Relaxed structures: P21/m PbTi3O7(100) on R3m GeTe(11-20)

2 cells of PbTi3O7(100) on 3 of GeTe(11-20), with [010] along [1-102]; the film is strained by −0.1% and −4.6% in the plane and +1.9% along its normal. The learned potential PET-MAD placed the film on the substrate, for up to three pairs of terminations. DFT then relaxed up to 6 Å on each side of the interface, with the rest of the substrate held and the rest of the film rigid, and the same atoms of each slab alone.

The interface (33 Ge, 84 O, 12 Pb, 33 Te and 36 Ti atoms), relaxed in r2SCAN+rVV10:
198
Lattice="4.6005 6.0019 0 -8.358 6.0019 0 0 0 56" pbc="T T F"
Te -0.215 2.761 6.551
Te -4.253 8.762 6.551
Te 0.066 8.762 6.551
Ge -4.338 6.07 6.82
Ge -0.019 6.07 6.82
Ge 4.301 6.07 6.82
Ge -2.24 2.937 8.431
Ge 2.08 2.937 8.431
Ge -1.959 8.939 8.431
Te -6.555 5.783 8.624
Te -2.236 5.783 8.624
Te 2.084 5.783 8.624
Te -0.178 2.795 10.818
Te -4.216 8.796 10.818
Te 0.103 8.796 10.818
Ge -0.087 0.078 10.896
Ge -4.125 6.08 10.896
Ge 0.194 6.08 10.896
Ge -2.038 2.988 12.881
Ge 2.281 2.988 12.881
Te -6.506 5.795 12.881
Te -2.186 5.795 12.881
Te 2.133 5.795 12.881
Ge -1.757 8.99 12.881
Te -0.167 2.794 14.969
Ge -4.057 5.989 14.969
Ge 0.262 5.989 14.969
Ge 4.582 5.989 14.969
Te -4.206 8.796 14.969
Te 0.114 8.796 14.969
Ge -2.038 2.988 17.058
Ge 2.281 2.988 17.058
Te -6.506 5.795 17.058
Te -2.186 5.795 17.058
Te 2.133 5.795 17.058
Ge -1.757 8.99 17.058
Te -0.167 2.794 19.146
Ge -4.057 5.989 19.146
Ge 0.262 5.989 19.146
Ge 4.582 5.989 19.146
Te -4.206 8.796 19.146
Te 0.114 8.796 19.146
Ge -2.038 2.988 21.234
Ge 2.281 2.988 21.234
Te -6.506 5.795 21.234
Te -2.186 5.795 21.234
Te 2.133 5.795 21.234
Ge -1.757 8.99 21.234
Te -0.149 2.809 23.295
Ge -4.046 6.004 23.317
Ge 0.174 5.994 23.289
Te -4.178 8.797 23.278
Te 0.155 8.828 23.288
Ge -0.002 0.019 23.405
Ge 2.25 2.976 25.264
Te 2.085 5.803 25.309
Ge -1.744 9.051 25.362
Ge -1.986 3.052 25.521
Te -6.632 5.833 25.616
Te -2.159 5.82 25.589
Ge 0.113 5.955 27.192
Te -4.233 8.866 27.241
Te 0.217 8.726 27.287
Ge 4.104 5.926 27.848
Te -0.385 2.832 27.923
Ge -6.205 7.82 28.691
Pb -4.054 5.486 29.29
Pb -1.955 8.684 29.59
O 4.446 5.9 29.744
O 2.286 3.158 29.937
O -5.752 4.638 30.568
O -3.724 7.325 30.609
O -2.119 1.66 30.922
O -2.729 4.477 30.959
O 0.187 4.735 31.005
O -0.438 7.497 31.007
Ti -1.319 3.461 31.175
Ti -0.558 0.461 31.348
Ti 0.957 6.499 31.316
Ti 1.724 3.543 31.528
O 0.274 2.235 31.749
O 2.574 5.294 31.892
Ti -6.02 4.62 32.349
Ti -3.761 7.551 32.356
O -2.343 8.891 32.427
O -7.627 5.619 32.457
O -5.315 8.613 32.515
O -4.654 5.883 32.696
O -4.492 3.409 32.939
O -2.189 6.4 32.948
O -1.553 3.615 33.082
Ti -0.905 7.793 33.141
Ti -3.158 4.751 33.156
O 0.723 6.677 33.167
O -1.111 0.972 33.833
O 1.185 3.964 33.776
Ti -0.211 2.643 34.117
Ti 2.111 5.654 34.119
O -7.014 7.504 34.443
O -6.396 4.73 34.476
Ti -7.841 5.764 34.459
O -4.044 7.779 34.517
Ti -5.526 8.758 34.474
O -4.719 10.51 34.456
O -3.29 4.852 34.973
O -1.034 7.891 34.958
O -0.593 2.9 35.826
O 1.707 5.901 35.826
Pb -3.543 2.694 36.046
Pb -1.242 5.695 36.046
Pb -4.959 6.014 36.198
Pb -2.659 9.015 36.198
O -7.913 5.806 36.417
O -5.612 8.807 36.417
O -5.154 3.83 37.241
O -2.854 6.831 37.241
O -1.474 1.211 37.82
Ti -0.622 2.939 37.773
O -2.1 3.929 37.772
O 0.827 4.212 37.82
Ti 1.678 5.94 37.773
O 0.201 6.93 37.772
Ti -8.254 6.042 38.149
Ti -5.954 9.043 38.149
O 0.957 1.761 38.487
O 3.257 4.762 38.487
O -6.911 5.063 39.036
O -4.611 8.064 39.036
Ti -5.33 3.983 39.075
Ti -3.03 6.984 39.075
O -3.975 5.329 39.259
O -1.675 8.33 39.259
O -3.799 2.847 39.626
O -1.499 5.848 39.626
O -0.864 3.112 39.849
Ti -2.447 4.196 39.812
O 1.437 6.113 39.849
Ti -0.147 7.197 39.812
O -0.371 0.413 40.398
O 1.929 3.414 40.398
Ti 0.479 2.14 40.738
Ti 2.78 5.141 40.738
O -5.676 4.246 41.113
Ti -7.152 5.241 41.116
O -6.3 6.966 41.067
O -3.376 7.247 41.113
Ti -4.852 8.242 41.116
O -4 9.967 41.067
O -2.621 4.35 41.646
O -0.321 7.351 41.646
O 0.137 2.376 42.469
O 2.437 5.377 42.469
Pb -2.813 2.17 42.688
Pb -0.512 5.171 42.688
Pb -4.229 5.489 42.841
Pb -1.929 8.49 42.841
O -7.183 5.282 43.06
O -4.882 8.283 43.06
O -4.454 3.302 43.923
O -2.154 6.303 43.923
O -0.764 0.686 44.42
Ti 0.08 2.419 44.414
O -1.409 3.408 44.395
O 1.536 3.687 44.42
Ti 2.38 5.42 44.414
O 0.892 6.409 44.395
Ti -7.58 5.552 44.757
Ti -5.28 8.553 44.757
O -6.662 7.229 45.064
O -4.362 10.23 45.064
O -6.212 4.543 45.703
O -3.911 7.544 45.703
Ti -4.598 3.391 45.773
Ti -2.298 6.392 45.773
O -3.264 4.746 45.93
O -0.964 7.747 45.93
O -3.103 2.251 46.316
O -0.803 5.252 46.316
O -0.139 2.56 46.384
O 2.161 5.561 46.384
Ti -1.745 3.571 46.476
Ti 0.555 6.572 46.476
O -8.037 5.954 47.065
O -5.736 8.955 47.065
Ti 1.183 1.722 47.474
Ti 3.483 4.723 47.474
Ti -6.404 4.701 47.57
Ti -4.104 7.702 47.57
O -5.035 3.698 47.764
O -2.734 6.699 47.764
O -5.649 6.503 47.965
O -3.349 9.504 47.965
O -1.789 3.53 48.31
O 0.511 6.531 48.31
O 0.632 2.337 49.002
O 2.933 5.338 49.002
Pb -0.107 4.465 49.424
Pb 2.194 7.466 49.424

The strained slab of P21/m PbTi3O7(100) alone (84 O, 12 Pb and 36 Ti atoms), relaxed in r2SCAN+rVV10:
132
Lattice="4.6005 6.0019 0 -8.358 6.0019 0 0 0 33.6" pbc="T T F"
Pb -5.326 6.727 6.814
Pb -3.026 9.728 6.814
O -6.094 8.846 7.239
O -3.793 11.847 7.239
O -5.963 4.676 7.926
O -3.663 7.677 7.926
O -2.106 1.687 8.278
O 0.194 4.688 8.278
O -2.716 4.497 8.46
O -0.416 7.498 8.46
Ti -1.353 3.489 8.666
Ti 0.947 6.49 8.666
Ti -0.585 0.462 8.764
Ti 1.716 3.463 8.764
O 0.279 2.237 9.185
O 2.579 5.238 9.185
Ti -6.011 4.629 9.763
Ti -3.711 7.63 9.763
O -7.624 5.625 9.858
O -4.648 5.946 9.907
O -5.324 8.626 9.858
O -2.348 8.947 9.907
O -4.495 3.455 10.312
O -2.195 6.456 10.312
O -1.551 3.654 10.533
Ti -3.156 4.807 10.469
O 0.749 6.655 10.533
Ti -0.856 7.808 10.469
O -1.102 0.968 11.18
O 1.199 3.969 11.18
Ti -0.182 2.645 11.485
Ti 2.118 5.646 11.485
O -6.344 4.787 11.84
Ti -7.835 5.775 11.827
O -6.998 7.508 11.816
O -4.044 7.788 11.84
Ti -5.535 8.776 11.827
O -4.698 10.509 11.816
O -3.298 4.895 12.313
O -0.997 7.896 12.313
O -0.575 2.913 13.184
O 1.725 5.914 13.184
Pb -3.525 2.707 13.404
Pb -1.225 5.707 13.404
Pb -4.941 6.026 13.556
Pb -2.641 9.027 13.556
O -7.895 5.818 13.775
O -5.595 8.819 13.775
O -5.136 3.843 14.599
O -2.836 6.844 14.599
Ti -0.604 2.951 15.131
O -2.082 3.941 15.13
Ti 1.696 5.952 15.131
O 0.219 6.942 15.13
O -1.456 1.223 15.178
O 0.845 4.224 15.178
Ti -8.236 6.054 15.507
Ti -5.936 9.055 15.507
O 0.975 1.774 15.845
O 3.275 4.775 15.845
Ti -5.312 3.996 16.433
O -6.893 5.076 16.394
Ti -3.012 6.997 16.433
O -4.593 8.077 16.394
O -3.957 5.341 16.617
O -1.657 8.342 16.617
O -3.781 2.859 16.984
O -1.481 5.86 16.984
O -0.846 3.124 17.207
Ti -2.43 4.208 17.17
O 1.455 6.125 17.207
Ti -0.129 7.21 17.17
O -0.353 0.425 17.756
O 1.947 3.426 17.756
Ti 0.497 2.153 18.096
Ti 2.797 5.154 18.096
O -6.282 6.978 18.425
O -3.982 9.979 18.425
O -5.658 4.258 18.472
Ti -7.134 5.253 18.474
O -3.358 7.259 18.472
Ti -4.834 8.255 18.474
O -2.603 4.362 19.004
O -0.303 7.363 19.004
O 0.155 2.388 19.827
O 2.455 5.389 19.827
Pb -2.795 2.182 20.047
Pb -0.494 5.183 20.047
Pb -4.211 5.502 20.199
Pb -1.911 8.503 20.199
O -7.165 5.294 20.418
O -4.865 8.295 20.418
O -4.436 3.315 21.282
O -2.136 6.316 21.282
O -0.746 0.698 21.779
Ti 0.098 2.431 21.772
O -1.391 3.42 21.753
O 1.554 3.699 21.779
Ti 2.398 5.432 21.772
O 0.91 6.421 21.753
Ti -7.562 5.565 22.115
Ti -5.262 8.566 22.115
O -6.644 7.242 22.422
O -4.344 10.243 22.422
Ti -4.58 3.403 23.131
O -6.194 4.555 23.061
Ti -2.28 6.404 23.131
O -3.893 7.556 23.061
O -3.246 4.758 23.288
O -0.946 7.759 23.288
O -3.085 2.263 23.674
O -0.121 2.572 23.742
O -0.785 5.264 23.674
O 2.179 5.573 23.742
Ti -1.727 3.584 23.834
Ti 0.573 6.585 23.834
O -8.019 5.966 24.423
O -5.718 8.967 24.423
Ti 1.201 1.735 24.832
Ti 3.501 4.736 24.832
Ti -6.386 4.713 24.928
Ti -4.086 7.714 24.928
O -5.017 3.71 25.122
O -2.716 6.711 25.122
O -5.631 6.515 25.323
O -3.331 9.516 25.323
O -1.771 3.543 25.668
O 0.529 6.544 25.668
O 0.65 2.349 26.36
O 2.951 5.35 26.36
Pb -0.089 4.478 26.782
Pb 2.212 7.479 26.782
